Relaxed structures from a DFT study of these cases:
- an S vacancy with added 2 F near the interface of amorphous SiO2 on monolayer MoS2
- an S vacancy near the interface of amorphous SiO2 on monolayer MoS2

They can include metastable forms and reference structures, such as a clean host or a free molecule. Learned potentials proposed many of the starting structures, and made any amorphous part.

A periodic cell (H8Mo16O86S31Si41, charge -2), relaxed in r2SCAN+rVV10:
182
Lattice="12.6898 0 0 0 10.9897 0 0 0 22.2049" pbc="T T T"
S 2.289 2.615 1.42
S 5.493 2.617 1.463
S 8.636 2.625 1.538
S 11.79 2.626 1.504
S 3.816 5.324 1.509
S 0.67 5.395 1.486
S 7.025 5.366 1.528
S 10.185 5.394 1.539
S 5.44 8.085 1.534
S 3.879 10.811 1.458
S 0.691 10.91 1.534
S 7.046 10.854 1.535
S 2.271 8.1 1.554
S 8.617 8.127 1.57
S 11.79 8.139 1.563
S 10.222 10.876 1.565
Mo 3.874 1.679 2.914
Mo 0.735 1.847 3.035
Mo 2.137 4.368 3.016
Mo 7.033 1.705 3.071
Mo 10.224 1.728 3.099
Mo 5.438 4.412 3.053
Mo 8.607 4.459 3.093
Mo 11.783 4.477 3.062
Mo 0.682 7.188 3.099
Mo 3.841 7.16 3.075
Mo 7.021 7.184 3.1
Mo 10.207 7.213 3.114
Mo 5.438 9.937 3.068
Mo 2.299 9.964 3.063
Mo 8.621 9.96 3.111
Mo 11.816 9.978 3.108
S 0.763 0.001 4.609
S 5.349 2.588 4.585
S 11.875 2.685 4.637
S 3.768 5.245 4.577
S 6.994 5.343 4.639
S 10.199 5.37 4.641
S 2.281 8.121 4.631
S 5.414 8.094 4.634
S 7.008 10.873 4.638
S 3.832 10.955 4.587
S 8.612 2.629 4.651
S 0.674 5.301 4.66
S 8.602 8.116 4.659
S 11.813 8.127 4.669
S 10.225 10.884 4.653
H 10.961 1.045 6.507
H 4.893 8.969 6.644
H 11.517 6.594 6.853
O 11.048 1.274 7.44
O 4.622 9.409 7.465
H 10.23 8.264 7.633
O 10.974 3.993 7.693
O 11.051 6.664 7.699
O 9.697 9.076 7.684
O 0.641 2.755 7.89
O 7.225 9.898 7.99
Si 11.697 2.596 8.056
Si 5.684 10.108 8.436
O 5.297 0.683 8.63
Si 10.864 5.325 8.6
Si 8.455 9.107 8.688
O 3.138 2.215 8.826
Si 1.582 2.4 9.167
O 7.993 7.62 9.158
O 9.391 5.391 9.274
O 5.561 3.142 9.445
Si 4.592 1.856 9.456
O 6.664 5.425 9.498
O 11.476 2.365 9.68
O 12.039 5.259 9.721
O 0.992 0.994 9.79
Si 8.067 6.166 9.805
O 5.595 9.435 9.913
O 8.815 9.875 10.072
O 1.366 3.564 10.304
Si 5.58 4.52 10.274
O 4.086 5.124 10.27
O 1.709 6.15 10.44
O 11.268 10.822 10.436
Si 12.2 1.151 10.462
Si 0.626 4.961 10.65
O 3.832 7.649 10.696
O 4.428 1.537 11.043
Si 3.202 6.225 11.039
Si 9.751 10.753 11.001
O 9.151 1.282 11.108
Si 4.606 8.983 11.075
O 3.484 10.122 11.349
O 8.138 6.12 11.433
O 5.915 4.386 11.868
O 12.496 1.537 12.018
O 10.596 6.033 11.991
Si 3.788 0.527 12.116
O 9.184 3.709 12.184
O 0.228 5.05 12.246
O 7.03 2.164 12.411
Si 8.655 2.185 12.354
Si 9.185 5.334 12.365
O 5.517 8.783 12.411
O 0.789 10.124 12.514
O 9.76 10.134 12.514
O 2.423 1.181 12.676
O 3.167 6.001 12.66
O 12.573 7.66 12.744
Si 0.891 0.718 12.887
Si 11.934 6.18 12.88
Si 6.115 3.328 13.062
O 4.84 0.153 13.301
Si 0.74 8.818 13.459
Si 5.833 9.884 13.561
O 7.36 10.38 13.557
O 9.131 1.382 13.703
O 4.712 2.826 13.709
O 2.256 8.265 13.696
Si 8.921 10.749 13.766
O 8.931 5.637 13.925
Si 2.836 6.784 14.036
O 6.944 3.937 14.326
O 0.504 0.923 14.434
O 11.477 6.031 14.434
O 1.68 6.062 14.941
O 4.212 6.895 14.9
O 0.103 9.323 14.88
O 5.551 9.2 14.987
Si 9.977 6.088 15.068
O 9.458 10.137 15.145
Si 4.127 2.893 15.226
O 2.875 3.88 15.234
O 9.413 7.531 15.527
Si 0.344 10.775 15.575
O 3.647 1.443 15.744
Si 6.835 3.719 15.932
Si 4.87 8.021 15.855
Si 1.888 4.87 16.029
O 5.261 3.485 16.227
O 10.001 5.047 16.301
Si 9.319 8.971 16.253
O 7.654 2.39 16.401
O 1.722 10.728 16.409
O 11.851 0.28 16.509
O 0.58 4.011 16.498
O 7.449 4.961 16.777
O 3.705 8.696 16.751
O 6.008 7.454 16.878
Si 2.738 0.87 16.955
O 7.911 9.216 17.042
O 10.582 9.006 17.237
O 2.551 5.465 17.388
Si 8.92 4.957 17.51
O 9.676 1.164 17.554
O 1.916 2.061 17.662
Si 8.427 2.139 17.82
Si 11.228 0.895 17.86
Si 0.677 3.095 17.866
Si 6.749 8.476 17.931
O 3.692 0.109 18.005
O 12.021 2.271 18.2
Si 3.906 9.497 18.154
O 9.03 3.566 18.318
O 9.235 6.202 18.455
O 5.508 9.376 18.518
O 0.054 8.594 18.663
Si 11.222 9.156 18.718
H 6.757 0.925 18.766
O 7.438 1.574 18.956
Si 2.183 5.296 18.981
O 11.321 10.76 19.029
O 1.058 4.108 19.065
O 2.78 8.914 19.146
O 7.511 7.909 19.226
O 1.538 6.648 19.559
Si 8.961 7.273 19.64
Si 1.35 8.252 19.606
O 3.554 4.91 19.73
O 10.178 8.369 19.681
H 3.601 4.916 20.692
O 8.853 6.476 21.013
O 0.92 8.815 21.038
H 1.462 8.66 21.829
H 8.829 6.951 21.857

A periodic cell (H8Mo16O86S31Si41, charge -1, net moment 1 μB), relaxed in r2SCAN+rVV10:
182
Lattice="12.6898 0 0 0 10.9897 0 0 0 22.2049" pbc="T T T"
S 3.91 0.037 1.395
S 0.711 0.087 1.445
S 2.321 2.816 1.364
S 5.507 2.803 1.412
S 11.842 2.796 1.44
S 3.893 5.547 1.411
S 0.711 5.585 1.408
S 7.079 0.059 1.473
S 10.249 0.063 1.493
S 8.674 2.804 1.476
S 7.079 5.552 1.468
S 10.246 5.566 1.481
S 2.313 8.297 1.485
S 5.492 8.296 1.462
S 8.666 8.319 1.489
S 11.818 8.32 1.49
Mo 3.871 1.867 2.895
Mo 2.257 4.615 2.913
Mo 0.797 1.942 2.957
Mo 7.066 1.893 3.014
Mo 10.265 1.899 3.033
Mo 5.464 4.62 2.986
Mo 8.663 4.635 3.03
Mo 11.852 4.642 2.994
Mo 0.721 7.38 3.022
Mo 3.895 7.365 3
Mo 7.075 7.384 3.024
Mo 10.247 7.395 3.044
Mo 5.471 10.139 3.007
Mo 8.653 10.138 3.044
Mo 2.316 10.163 2.99
Mo 11.844 10.154 3.042
S 3.851 0.134 4.533
S 5.389 2.791 4.521
S 11.934 2.834 4.539
S 3.833 5.473 4.515
S 0.791 0.149 4.555
S 7.045 0.07 4.581
S 10.244 0.068 4.585
S 8.658 2.807 4.588
S 0.752 5.493 4.561
S 7.045 5.536 4.563
S 10.262 5.542 4.574
S 2.319 8.315 4.555
S 5.467 8.29 4.555
S 8.648 8.298 4.597
S 11.848 8.306 4.601
H 4.921 9.068 6.59
H 11.63 6.533 7.002
H 10.6 0.81 7.114
O 11.446 1.266 7.119
O 4.657 9.692 7.28
O 11.007 3.907 7.681
H 10.295 8.342 7.701
O 11.07 6.582 7.786
O 9.738 9.135 7.755
Si 11.793 2.536 8.035
O 0.727 2.753 7.955
O 7.239 9.838 8.023
Si 5.691 10.085 8.441
Si 10.867 5.209 8.643
Si 8.467 9.06 8.741
O 5.39 0.634 8.845
O 3.172 2.109 8.923
O 8.082 7.537 9.124
Si 1.615 2.307 9.245
O 9.378 5.26 9.275
O 5.556 3.142 9.491
O 6.658 5.411 9.522
Si 4.632 1.832 9.584
O 11.444 2.209 9.611
O 0.978 0.885 9.775
O 12.018 5.074 9.779
Si 8.09 6.095 9.812
O 5.483 9.171 9.761
O 8.764 9.8 10.151
Si 5.579 4.52 10.324
O 4.101 5.158 10.3
Si 12.184 1.029 10.443
O 1.362 3.425 10.416
O 11.232 10.711 10.427
O 1.665 6.02 10.465
Si 0.605 4.826 10.727
O 3.632 7.663 10.809
Si 4.547 8.941 11.035
O 9.154 1.214 11.144
Si 3.14 6.176 11.092
Si 9.735 10.678 11.057
O 4.462 1.602 11.183
O 3.539 10.186 11.267
O 8.164 6.068 11.435
O 5.906 4.367 11.916
O 12.469 1.432 11.994
O 10.607 5.979 12.013
Si 3.792 0.518 12.169
O 9.197 3.651 12.191
O 0.207 4.949 12.315
O 5.519 8.774 12.329
O 7.025 2.134 12.422
Si 8.65 2.135 12.381
Si 9.196 5.275 12.379
O 0.806 10.046 12.526
O 9.773 10.08 12.573
O 2.397 1.13 12.696
O 3.113 5.904 12.702
O 12.601 7.579 12.762
Si 0.869 0.644 12.891
Si 11.934 6.115 12.922
Si 6.104 3.285 13.094
O 4.794 0.064 13.367
Si 0.749 8.748 13.485
Si 5.829 9.811 13.539
O 7.341 10.348 13.521
O 9.114 1.335 13.735
O 4.705 2.774 13.749
O 2.263 8.198 13.739
Si 8.895 10.702 13.799
O 8.922 5.573 13.934
Si 2.81 6.704 14.077
O 0.456 0.857 14.43
O 6.939 3.873 14.364
O 11.456 5.999 14.469
O 4.196 6.79 14.926
O 5.611 9.044 14.933
O 0.09 9.261 14.892
O 1.645 6.003 14.986
Si 9.95 6.036 15.087
O 9.379 10.085 15.192
Si 4.115 2.842 15.265
O 2.869 3.838 15.283
O 9.357 7.469 15.542
Si 0.311 10.718 15.583
O 3.622 1.393 15.772
Si 4.877 7.933 15.844
Si 6.826 3.652 15.968
Si 1.86 4.811 16.072
O 5.253 3.418 16.27
O 9.985 4.992 16.317
Si 9.267 8.901 16.282
O 7.649 2.327 16.442
O 1.685 10.689 16.426
O 11.808 0.212 16.514
O 0.56 3.937 16.534
O 3.722 8.68 16.696
O 7.435 4.897 16.814
O 5.976 7.367 16.908
Si 2.714 0.816 16.979
O 7.877 9.13 17.107
O 10.541 8.931 17.25
O 2.504 5.42 17.437
Si 8.912 4.898 17.529
O 9.652 1.088 17.617
O 1.909 2.005 17.709
Si 11.211 0.812 17.884
Si 8.418 2.085 17.864
Si 0.655 3.023 17.902
O 3.664 0.039 18.025
Si 6.706 8.381 17.97
Si 3.883 9.427 18.131
O 12.008 2.183 18.233
O 9.035 3.513 18.349
O 9.219 6.149 18.471
O 0.011 8.471 18.649
O 5.467 9.285 18.551
Si 11.192 9.065 18.723
H 6.736 0.906 18.816
O 7.42 1.551 19.01
Si 2.141 5.229 19.024
O 11.321 10.664 19.042
O 1.019 4.039 19.107
O 2.747 8.802 19.088
O 7.451 7.796 19.275
O 1.504 6.572 19.638
Si 1.318 8.176 19.584
Si 8.928 7.209 19.662
O 10.152 8.287 19.704
O 3.517 4.836 19.768
H 3.556 4.858 20.729
O 0.906 8.825 20.992
O 8.885 6.519 21.104
H 8.075 6.143 21.465
H 1.501 8.738 21.752

A periodic cell (H8Mo16O86S31Si41, charge +3, net moment 1 μB), relaxed in r2SCAN+rVV10:
182
Lattice="12.6898 0 0 0 10.9897 0 0 0 22.2049" pbc="T T T"
S 0.874 0.018 1.49
S 4.092 0.018 1.49
S 5.66 2.724 1.497
S 8.821 2.732 1.535
S 11.991 2.723 1.479
S 2.484 2.76 1.528
S 0.918 5.531 1.473
S 4.048 5.526 1.487
S 7.228 5.485 1.533
S 10.411 5.494 1.52
S 8.821 8.247 1.535
S 2.492 8.265 1.532
S 5.649 8.258 1.531
S 11.995 8.25 1.529
S 7.236 10.988 1.549
S 10.403 10.981 1.536
Mo 0.891 1.845 3.013
Mo 4.068 1.838 3.023
Mo 2.475 4.597 3.011
Mo 12.031 4.57 3.032
Mo 7.237 1.831 3.097
Mo 10.415 1.828 3.083
Mo 5.611 4.564 3.052
Mo 8.827 4.568 3.077
Mo 0.897 7.344 3.071
Mo 4.067 7.343 3.085
Mo 7.234 7.324 3.075
Mo 10.408 7.322 3.076
Mo 2.481 10.124 3.052
Mo 5.639 10.084 3.096
Mo 8.818 10.067 3.098
Mo 12.002 10.078 3.082
S 7.231 0.001 4.648
S 0.916 0.073 4.601
S 4.034 0.073 4.605
S 5.588 2.748 4.608
S 8.836 2.748 4.638
S 12.062 2.759 4.575
S 0.925 5.459 4.59
S 4.023 5.458 4.599
S 7.213 5.474 4.615
S 10.439 5.474 4.608
S 5.652 8.245 4.631
S 8.82 8.222 4.631
S 12.001 8.24 4.627
S 2.478 8.288 4.619
S 10.414 10.986 4.621
O 11.163 1.47 7.033
O 4.545 9.562 7.246
H 10.775 0.694 7.454
H 4.122 8.728 7.469
O 11 4.045 7.636
O 9.575 9.076 7.59
H 10.159 8.3 7.673
O 0.653 2.786 7.899
O 11.154 6.721 7.913
O 7.112 9.83 7.904
Si 11.711 2.642 8.033
H 12.026 7.068 8.13
Si 5.587 10.09 8.402
O 5.282 0.665 8.643
Si 10.84 5.295 8.685
Si 8.343 9.071 8.661
O 3.094 2.128 8.838
O 7.972 7.561 9.088
Si 1.545 2.329 9.206
O 9.308 5.321 9.173
O 5.495 3.139 9.413
Si 4.56 1.836 9.497
O 6.602 5.407 9.483
O 11.367 2.248 9.572
O 0.883 0.904 9.69
O 5.418 9.225 9.74
O 11.978 5.084 9.801
Si 8.018 6.116 9.79
O 8.697 9.874 10.006
Si 5.526 4.502 10.285
O 4.043 5.128 10.263
O 11.145 10.752 10.332
Si 12.112 1.056 10.413
O 1.298 3.425 10.385
O 1.625 6.02 10.44
O 3.622 7.641 10.696
Si 0.573 4.832 10.754
Si 4.483 8.937 11.024
Si 9.648 10.71 10.982
O 9.072 1.243 11.089
O 4.419 1.542 11.077
Si 3.11 6.173 11.061
O 3.447 10.156 11.239
O 8.133 6.074 11.4
O 5.869 4.34 11.866
O 12.407 1.442 11.954
O 10.571 5.964 12.008
Si 3.726 0.508 12.111
O 9.131 3.658 12.166
O 0.18 4.958 12.33
O 5.456 8.769 12.307
O 6.967 2.13 12.442
Si 8.594 2.142 12.355
Si 9.151 5.28 12.371
O 0.733 10.06 12.49
O 9.678 10.069 12.473
O 2.336 1.153 12.609
O 3.099 5.939 12.669
O 12.544 7.586 12.758
Si 0.817 0.656 12.855
Si 11.889 6.12 12.935
Si 6.042 3.297 13.086
O 4.739 0.081 13.305
Si 0.697 8.766 13.461
Si 5.762 9.822 13.514
O 7.282 10.339 13.494
O 9.072 1.311 13.686
O 4.635 2.8 13.727
O 2.221 8.226 13.689
Si 8.841 10.675 13.742
O 8.87 5.576 13.924
Si 2.764 6.734 14.044
O 0.436 0.88 14.4
O 6.87 3.904 14.352
O 11.402 5.995 14.477
O 1.578 6.027 14.923
O 4.13 6.813 14.924
O 5.525 9.082 14.916
O 0.058 9.285 14.874
Si 9.896 6.025 15.088
O 9.363 10.052 15.121
Si 4.052 2.861 15.249
O 2.842 3.894 15.309
O 9.298 7.448 15.568
Si 0.258 10.748 15.555
O 3.533 1.415 15.742
Si 4.813 7.962 15.831
Si 6.774 3.663 15.953
Si 1.784 4.862 16.035
Si 9.234 8.905 16.248
O 5.207 3.392 16.27
O 9.919 4.982 16.325
O 7.621 2.34 16.406
O 11.727 0.239 16.462
O 0.503 3.96 16.501
O 1.594 10.737 16.462
O 3.663 8.701 16.705
O 7.365 4.898 16.83
O 5.931 7.41 16.891
Si 2.648 0.856 16.973
O 7.854 9.172 17.085
O 10.514 8.931 17.23
O 2.373 5.523 17.411
Si 8.848 4.888 17.531
O 9.595 1.078 17.642
O 1.883 2.066 17.727
Si 11.168 0.831 17.845
Si 8.359 2.081 17.839
Si 0.599 3.059 17.87
Si 6.67 8.431 17.934
O 3.611 0.084 18.018
Si 3.848 9.473 18.115
O 11.965 2.198 18.212
O 8.952 3.506 18.368
O 9.165 6.111 18.522
O 5.436 9.336 18.537
H 6.697 0.84 18.708
O 12.675 8.479 18.723
Si 11.163 9.08 18.691
O 7.312 1.539 18.952
Si 2.068 5.268 18.995
O 11.319 10.679 19.017
O 0.935 4.09 19.085
O 2.715 8.863 19.11
O 7.424 7.842 19.248
H 4.024 4.265 19.335
Si 8.893 7.251 19.625
Si 1.324 8.187 19.609
O 1.517 6.593 19.74
O 10.119 8.324 19.705
O 3.425 4.861 19.791
O 8.819 6.599 21.125
O 1.02 8.767 21.122
H 0.723 9.682 21.111
H 8.248 5.826 21.163

A periodic cell (H8Mo16O86S31Si41, charge +4), relaxed in r2SCAN+rVV10:
182
Lattice="12.6898 0 0 0 10.9897 0 0 0 22.2049" pbc="T T T"
S 10.347 0.048 1.531
S 0.816 0.073 1.484
S 4.039 0.076 1.488
S 7.181 0.056 1.544
S 5.608 2.783 1.495
S 8.767 2.79 1.529
S 11.932 2.783 1.473
S 7.171 5.54 1.532
S 0.864 5.596 1.474
S 3.993 5.59 1.489
S 10.357 5.55 1.519
S 2.44 8.325 1.535
S 5.594 8.314 1.525
S 8.766 8.301 1.53
S 11.939 8.308 1.525
S 2.431 2.822 1.551
Mo 0.823 1.899 3.01
Mo 4.025 1.891 3.027
Mo 11.976 4.628 3.03
Mo 2.42 4.671 3.018
Mo 2.425 10.184 3.048
Mo 7.186 1.888 3.095
Mo 10.357 1.886 3.079
Mo 5.555 4.623 3.051
Mo 8.771 4.625 3.075
Mo 0.841 7.409 3.073
Mo 4.017 7.407 3.09
Mo 7.177 7.379 3.072
Mo 10.352 7.379 3.073
Mo 5.586 10.137 3.093
Mo 8.764 10.123 3.093
Mo 11.945 10.133 3.08
S 0.858 0.133 4.596
S 3.987 0.127 4.599
S 7.177 0.056 4.643
S 10.356 0.052 4.615
S 5.541 2.804 4.606
S 8.782 2.805 4.637
S 12.001 2.814 4.57
S 0.868 5.527 4.591
S 3.97 5.523 4.601
S 7.159 5.532 4.614
S 10.385 5.529 4.607
S 5.603 8.303 4.631
S 8.764 8.278 4.626
S 11.942 8.299 4.626
S 2.424 8.351 4.62
O 11.223 1.443 7.009
O 4.6 9.629 7.175
H 10.811 0.676 7.425
H 3.668 9.677 7.412
O 11.05 4.019 7.627
O 9.597 9.045 7.566
H 10.189 8.275 7.661
O 0.701 2.749 7.903
O 11.203 6.693 7.936
O 7.112 9.757 7.862
Si 11.757 2.613 8.021
H 12.07 7.044 8.169
Si 5.611 10.062 8.396
Si 8.361 9.038 8.634
Si 10.883 5.258 8.688
O 5.35 0.626 8.758
O 3.129 2.052 8.861
O 8.029 7.533 9.096
Si 1.578 2.278 9.215
O 9.35 5.281 9.175
O 5.505 3.137 9.418
Si 4.597 1.819 9.542
O 6.65 5.382 9.483
O 11.395 2.206 9.553
O 0.904 0.852 9.684
O 5.397 9.141 9.691
O 12.005 5.022 9.815
Si 8.066 6.085 9.788
O 8.689 9.886 9.959
Si 5.557 4.502 10.283
O 4.091 5.163 10.267
O 11.151 10.716 10.32
Si 12.128 1.012 10.398
O 1.334 3.37 10.398
O 1.644 5.969 10.45
Si 0.602 4.774 10.762
O 3.563 7.662 10.758
Si 4.489 8.928 11.005
Si 9.649 10.687 10.954
O 9.087 1.225 11.084
O 4.442 1.59 11.136
Si 3.121 6.162 11.075
O 3.5 10.193 11.201
O 8.178 6.044 11.402
O 12.422 1.397 11.94
O 5.899 4.322 11.865
O 10.613 5.929 12.021
Si 3.751 0.512 12.128
O 9.17 3.628 12.182
O 0.208 4.904 12.341
O 5.478 8.77 12.278
Si 8.623 2.115 12.358
Si 9.188 5.249 12.375
O 9.666 10.029 12.441
O 6.997 2.118 12.47
O 0.767 10.021 12.49
O 2.35 1.128 12.631
O 3.115 5.896 12.679
Si 0.829 0.619 12.849
O 12.589 7.539 12.768
Si 11.933 6.077 12.95
Si 6.059 3.289 13.092
O 4.752 0.06 13.324
Si 0.734 8.729 13.465
Si 5.772 9.793 13.509
O 7.291 10.314 13.511
O 9.094 1.269 13.683
O 4.658 2.785 13.74
O 2.258 8.196 13.702
Si 8.857 10.631 13.727
O 8.905 5.543 13.932
Si 2.786 6.697 14.05
O 0.43 0.846 14.391
O 6.88 3.911 14.358
O 11.439 5.949 14.491
O 1.591 5.998 14.927
O 4.148 6.761 14.938
O 5.53 9.034 14.9
O 0.082 9.247 14.873
Si 9.935 5.981 15.101
O 9.399 9.997 15.095
Si 4.073 2.847 15.258
O 2.842 3.855 15.314
Si 0.28 10.711 15.547
O 9.334 7.402 15.582
O 3.578 1.398 15.766
Si 4.829 7.921 15.831
Si 6.788 3.663 15.959
Si 1.794 4.837 16.04
Si 9.255 8.872 16.241
O 5.219 3.403 16.277
O 9.945 4.94 16.339
O 7.617 2.324 16.402
O 1.63 10.712 16.432
O 11.759 0.194 16.473
O 0.512 3.933 16.506
O 3.684 8.669 16.705
O 7.393 4.886 16.841
O 5.952 7.378 16.888
Si 2.669 0.828 16.977
O 7.871 9.146 17.064
O 10.53 8.904 17.229
O 2.389 5.491 17.415
Si 8.873 4.857 17.547
O 9.609 1.053 17.598
O 1.887 2.03 17.724
Si 11.179 0.806 17.839
Si 8.37 2.048 17.827
Si 0.608 3.028 17.873
Si 6.694 8.403 17.924
O 3.62 0.049 18.026
Si 3.871 9.438 18.116
O 11.97 2.172 18.21
O 8.959 3.466 18.372
O 9.2 6.071 18.543
O 5.462 9.312 18.528
H 6.734 0.767 18.697
O 0.008 8.482 18.715
Si 11.176 9.057 18.693
O 7.334 1.48 18.936
Si 2.076 5.243 18.998
O 11.306 10.66 19.018
O 0.948 4.059 19.088
O 2.739 8.827 19.113
O 7.454 7.816 19.232
H 4.052 4.277 19.351
Si 8.915 7.223 19.632
Si 1.338 8.167 19.607
O 1.509 6.57 19.729
O 10.144 8.293 19.708
O 3.426 4.846 19.808
O 8.823 6.59 21.138
O 1.032 8.743 21.119
H 0.768 9.669 21.115
H 8.242 5.824 21.179

A periodic cell (H8Mo16O86S31Si41, charge +4), relaxed in r2SCAN+rVV10:
182
Lattice="12.6898 0 0 0 10.9897 0 0 0 22.2049" pbc="T T T"
S 0.871 0.033 1.524
S 4.091 0.035 1.53
S 5.658 2.741 1.535
S 11.986 2.741 1.509
S 4.044 5.548 1.527
S 0.917 5.554 1.51
S 7.231 0.014 1.583
S 10.399 0.006 1.568
S 8.817 2.747 1.564
S 2.484 2.778 1.59
S 7.222 5.499 1.568
S 10.407 5.509 1.551
S 2.49 8.287 1.572
S 5.644 8.275 1.565
S 8.816 8.26 1.566
S 11.992 8.268 1.562
Mo 0.876 1.858 3.049
Mo 4.077 1.849 3.07
Mo 7.238 1.847 3.133
Mo 10.408 1.845 3.114
Mo 2.471 4.629 3.055
Mo 5.607 4.582 3.089
Mo 8.823 4.583 3.109
Mo 12.027 4.587 3.064
Mo 7.229 7.338 3.109
Mo 10.404 7.338 3.107
Mo 0.892 7.367 3.109
Mo 4.067 7.366 3.127
Mo 2.477 10.143 3.092
Mo 5.638 10.097 3.134
Mo 8.816 10.081 3.13
Mo 11.998 10.092 3.117
S 0.909 0.092 4.637
S 4.038 0.086 4.646
S 5.595 2.763 4.646
S 12.051 2.773 4.606
S 0.918 5.484 4.627
S 4.021 5.48 4.638
S 10.436 5.488 4.639
S 7.232 0.016 4.681
S 10.409 0.012 4.651
S 8.835 2.765 4.673
S 7.212 5.49 4.651
S 8.817 8.236 4.661
S 2.474 8.309 4.659
S 5.653 8.261 4.67
S 11.993 8.257 4.661
O 11.153 1.468 7.038
O 4.536 9.54 7.254
H 10.767 0.695 7.465
H 3.99 8.803 7.545
O 10.998 4.048 7.628
O 9.568 9.074 7.576
H 10.153 8.298 7.662
O 0.649 2.784 7.89
O 11.152 6.724 7.901
O 7.099 9.819 7.886
Si 11.707 2.645 8.03
H 12.02 7.079 8.126
Si 5.58 10.083 8.401
O 5.281 0.661 8.636
Si 8.334 9.072 8.647
Si 10.84 5.299 8.676
O 3.091 2.124 8.829
O 7.972 7.565 9.089
Si 1.542 2.328 9.197
O 9.309 5.323 9.169
O 5.494 3.136 9.402
Si 4.558 1.833 9.485
O 6.604 5.407 9.472
O 11.365 2.255 9.571
O 0.88 0.905 9.686
O 11.976 5.09 9.793
Si 8.018 6.116 9.783
O 5.423 9.238 9.753
O 8.689 9.889 9.983
Si 5.524 4.502 10.267
O 4.042 5.127 10.252
O 11.139 10.759 10.328
Si 12.109 1.061 10.407
O 1.298 3.427 10.374
O 1.624 6.023 10.437
Si 0.572 4.832 10.741
O 3.623 7.642 10.683
Si 4.481 8.936 11.026
Si 9.64 10.713 10.967
O 9.064 1.247 11.086
O 4.414 1.542 11.069
Si 3.111 6.174 11.051
O 3.441 10.154 11.243
O 8.132 6.07 11.395
O 5.871 4.335 11.849
O 12.405 1.447 11.949
O 10.57 5.959 12.008
Si 3.722 0.509 12.106
O 9.13 3.656 12.177
O 0.177 4.955 12.32
O 5.442 8.762 12.318
Si 8.592 2.139 12.355
Si 9.147 5.278 12.367
O 6.965 2.133 12.459
O 0.728 10.062 12.482
O 9.662 10.065 12.458
O 2.335 1.153 12.615
O 3.107 5.941 12.659
Si 0.811 0.657 12.848
O 12.54 7.583 12.753
Si 11.892 6.117 12.934
Si 6.032 3.308 13.079
O 4.742 0.091 13.3
Si 0.696 8.765 13.449
Si 5.749 9.818 13.519
O 7.273 10.325 13.508
O 9.059 1.3 13.686
O 4.627 2.806 13.719
O 2.221 8.228 13.674
Si 8.835 10.661 13.735
O 8.868 5.577 13.924
Si 2.763 6.736 14.03
O 6.851 3.932 14.344
O 0.425 0.88 14.394
O 11.405 5.982 14.476
O 1.57 6.026 14.901
O 4.121 6.812 14.924
O 5.494 9.095 14.928
O 0.057 9.278 14.865
Si 9.902 6.015 15.09
O 9.37 10.036 15.109
Si 4.041 2.868 15.237
O 2.808 3.876 15.286
Si 0.259 10.739 15.543
O 9.305 7.438 15.572
O 3.548 1.419 15.748
Si 4.796 7.959 15.836
Si 6.754 3.69 15.946
Si 1.768 4.864 16.014
Si 9.231 8.901 16.245
O 5.184 3.431 16.257
O 9.913 4.975 16.328
O 7.581 2.352 16.394
O 1.605 10.733 16.435
O 11.735 0.221 16.465
O 0.484 3.964 16.484
O 3.646 8.689 16.72
O 7.359 4.915 16.826
O 5.922 7.41 16.888
Si 2.645 0.856 16.966
O 7.849 9.169 17.073
O 10.511 8.926 17.228
O 2.369 5.516 17.387
Si 8.839 4.89 17.535
O 9.583 1.09 17.58
O 1.861 2.063 17.704
Si 11.151 0.838 17.827
Si 8.34 2.079 17.815
Si 0.582 3.06 17.852
Si 6.666 8.431 17.928
O 3.6 0.085 18.017
Si 3.843 9.473 18.122
O 11.945 2.205 18.194
O 8.926 3.499 18.36
O 9.163 6.105 18.53
O 5.435 9.344 18.529
H 6.71 0.793 18.69
O 12.671 8.525 18.736
Si 11.146 9.091 18.697
O 7.311 1.507 18.928
Si 2.057 5.272 18.971
O 11.267 10.696 19.01
O 0.925 4.092 19.065
O 2.711 8.877 19.127
O 7.419 7.841 19.24
H 4.038 4.313 19.315
Si 8.884 7.249 19.631
Si 1.317 8.197 19.616
O 1.493 6.599 19.702
O 10.109 8.325 19.706
O 3.408 4.872 19.778
O 8.806 6.606 21.133
O 1.024 8.738 21.143
H 8.239 5.83 21.173
H 0.782 9.669 21.165
